Relaxed crystal structures

CuInSi2O6 (C2/c), relaxed in r2SCAN:
{"group": "C2/c", "cell": {"a": 9.871, "b": 9.372, "c": 5.365, "beta": 111.11}, "sites": [["Cu", "4e", 0, 0.2676, 0.25], ["In", "4e", 0, 0.8901, 0.25], ["Si", "8f", 0.3075, 0.079, 0.2736], ["O", "8f", 0.1296, 0.069, 0.1544], ["O", "8f", 0.3769, 0.2348, 0.3723], ["O", "8f", 0.3601, 0.0281, 0.0314]]}

AgInSi2O6 (C2/c), relaxed in r2SCAN:
{"group": "C2/c", "cell": {"a": 9.99, "b": 9.279, "c": 5.386, "beta": 106.88}, "sites": [["Ag", "4e", 0, 0.3017, 0.25], ["In", "4e", 0, 0.8916, 0.25], ["Si", "8f", 0.291, 0.0842, 0.2407], ["O", "8f", 0.1204, 0.0728, 0.1471], ["O", "8f", 0.3539, 0.2426, 0.3092], ["O", "8f", 0.3473, 0.0136, 0.0081]]}

K15In7Ir8O30 (C2/m), relaxed in r2SCAN:
{"group": "C2/m", "cell": {"a": 17.049, "b": 16.462, "c": 9.556, "beta": 142.49}, "sites": [["In", "2a", 0, 0, 0], ["In", "4i", 0.334, 0, -0.0001], ["In", "8j", 0.3343, 0.1999, 0.0023], ["Ir", "4g", 0, 0.2002, 0], ["Ir", "4g", 0, 0.4, 0], ["Ir", "8j", 0.3346, 0.4004, 0.0019], ["K", "2c", 0, 0, 0.5], ["K", "4h", 0, 0.1988, 0.5], ["K", "4h", 0, 0.4024, 0.5], ["K", "4i", 0.3293, 0, 0.4935], ["K", "8j", 0.3294, 0.2, 0.4988], ["K", "8j", 0.3342, 0.3987, 0.5054], ["O", "4i", 0.9625, 0, 0.1741], ["O", "8j", 0.9668, 0.1961, 0.1708], ["O", "8j", 0.976, 0.3999, 0.1857], ["O", "4i", 0.2925, 0, 0.1671], ["O", "8j", 0.3011, 0.1956, 0.1831], ["O", "8j", 0.3067, 0.3993, 0.1825], ["O", "4i", 0.6276, 0, 0.171], ["O", "8j", 0.6263, 0.1996, 0.1681], ["O", "8j", 0.6327, 0.3962, 0.1687]]}

Rb15In7Ir8O30 (C2/m), relaxed in r2SCAN:
{"group": "C2/m", "cell": {"a": 17.253, "b": 16.643, "c": 9.797, "beta": 141.47}, "sites": [["In", "2a", 0, 0, 0], ["In", "4i", 0.3338, 0, -0.0004], ["In", "8j", 0.3339, 0.1999, 0.0012], ["Ir", "4g", 0, 0.2003, 0], ["Ir", "4g", 0, 0.4001, 0], ["Ir", "8j", 0.3347, 0.4004, 0.0018], ["Rb", "2c", 0, 0, 0.5], ["Rb", "4h", 0, 0.1995, 0.5], ["Rb", "4h", 0, 0.4018, 0.5], ["Rb", "4i", 0.3293, 0, 0.4935], ["Rb", "8j", 0.3305, 0.1998, 0.4993], ["Rb", "8j", 0.3355, 0.399, 0.5067], ["O", "4i", 0.957, 0, 0.1619], ["O", "8j", 0.9614, 0.1961, 0.1586], ["O", "8j", 0.9705, 0.4, 0.1728], ["O", "4i", 0.287, 0, 0.1552], ["O", "8j", 0.2953, 0.1952, 0.1702], ["O", "8j", 0.3019, 0.3993, 0.1706], ["O", "4i", 0.6221, 0, 0.1592], ["O", "8j", 0.6211, 0.1995, 0.1569], ["O", "8j", 0.6275, 0.396, 0.1573]]}

K15In7Ir8O30 (P-1), relaxed in r2SCAN:
{"group": "P-1", "cell": {"a": 11.855, "b": 11.849, "c": 8.991, "alpha": 69.11, "beta": 131.37, "gamma": 87.96}, "sites": [["In", "1a", 0, 0, 0], ["In", "2i", 0.3342, 0.3334, 0.0006], ["In", "2i", 0.1327, 0.5329, -0.0011], ["In", "2i", 0.5331, 0.1331, 0.0007], ["Ir", "2i", 0.8002, 0.1999, 0.0004], ["Ir", "2i", 0.6005, 0.3995, 0.0008], ["Ir", "2i", 0.9332, 0.7341, -0.0003], ["Ir", "2i", 0.7344, 0.933, 0.0009], ["K", "1h", 0.5, 0.5, 0.5], ["K", "2i", 0.7045, 0.3017, 0.5056], ["K", "2i", 0.0947, 0.9005, 0.4975], ["K", "2i", 0.0378, 0.6377, 0.5007], ["K", "2i", 0.8396, 0.8353, 0.5063], ["K", "2i", 0.6353, 0.0287, 0.5102], ["K", "2i", 0.4398, 0.2304, 0.5066], ["K", "2i", 0.2394, 0.4369, 0.5042], ["O", "2i", 0.9721, 0.8354, 0.1709], ["O", "2i", 0.7804, 0.0384, 0.1681], ["O", "2i", 0.1722, 0.646, 0.1669], ["O", "2i", 0.5888, 0.2387, 0.1866], ["O", "2i", 0.3868, 0.4407, 0.1829], ["O", "2i", 0.305, 0.1702, 0.1681], ["O", "2i", 0.1192, 0.3629, 0.185], ["O", "2i", 0.5096, 0.9718, 0.183], ["O", "2i", 0.9216, 0.5725, 0.1852], ["O", "2i", 0.7203, 0.7728, 0.1853], ["O", "2i", 0.6376, 0.5026, 0.169], ["O", "2i", 0.4375, 0.7025, 0.1688], ["O", "2i", 0.8376, 0.3023, 0.1691], ["O", "2i", 0.2478, 0.9052, 0.1695], ["O", "2i", 0.0415, 0.1115, 0.1709]]}

K15In7Ir8O30 (Cm), relaxed in r2SCAN:
{"group": "Cm", "cell": {"a": 16.924, "b": 16.334, "c": 9.621, "beta": 141.56}, "sites": [["In", "2a", 0, 0, 0], ["In", "2a", 0.3328, 0, -0.0014], ["In", "2a", 0.6666, 0, 0.002], ["In", "4b", 0.3322, 0.1999, -0.0013], ["In", "4b", 0.6674, 0.1999, 0.0035], ["Ir", "4b", 0.0041, 0.1999, 0.0105], ["Ir", "4b", 0.0029, 0.3998, 0.009], ["Ir", "4b", 0.3369, 0.4006, 0.009], ["Ir", "4b", 0.6706, 0.4002, 0.0111], ["K", "2a", 0.4348, 0, 0.4813], ["K", "4b", 0.4351, 0.2003, 0.4845], ["K", "4b", 0.4449, 0.4018, 0.5016], ["K", "2a", 0.7656, 0, 0.4804], ["K", "4b", 0.7752, 0.2016, 0.4985], ["K", "4b", 0.7762, 0.4, 0.4946], ["K", "2a", 0.0984, 0, 0.4743], ["K", "4b", 0.1033, 0.1993, 0.4768], ["K", "4b", 0.1123, 0.4, 0.4983], ["O", "2a", 0.1932, 0, 0.1787], ["O", "4b", 0.1875, 0.1971, 0.1765], ["O", "4b", 0.1909, 0.3996, 0.189], ["O", "2a", 0.8568, 0, 0.1744], ["O", "4b", 0.8617, 0.1968, 0.1864], ["O", "4b", 0.8578, 0.3996, 0.1859], ["O", "2a", 0.5242, 0, 0.1745], ["O", "4b", 0.525, 0.1998, 0.1751], ["O", "4b", 0.5207, 0.3978, 0.1756], ["O", "2a", 0.8096, 0, 0.8356], ["O", "4b", 0.8189, 0.1944, 0.8383], ["O", "4b", 0.8127, 0.3995, 0.8181], ["O", "2a", 0.1448, 0, 0.8394], ["O", "4b", 0.1396, 0.1949, 0.8221], ["O", "4b", 0.1468, 0.399, 0.8212], ["O", "2a", 0.4778, 0, 0.8379], ["O", "4b", 0.4776, 0.1998, 0.8386], ["O", "4b", 0.4855, 0.3951, 0.8375]]}
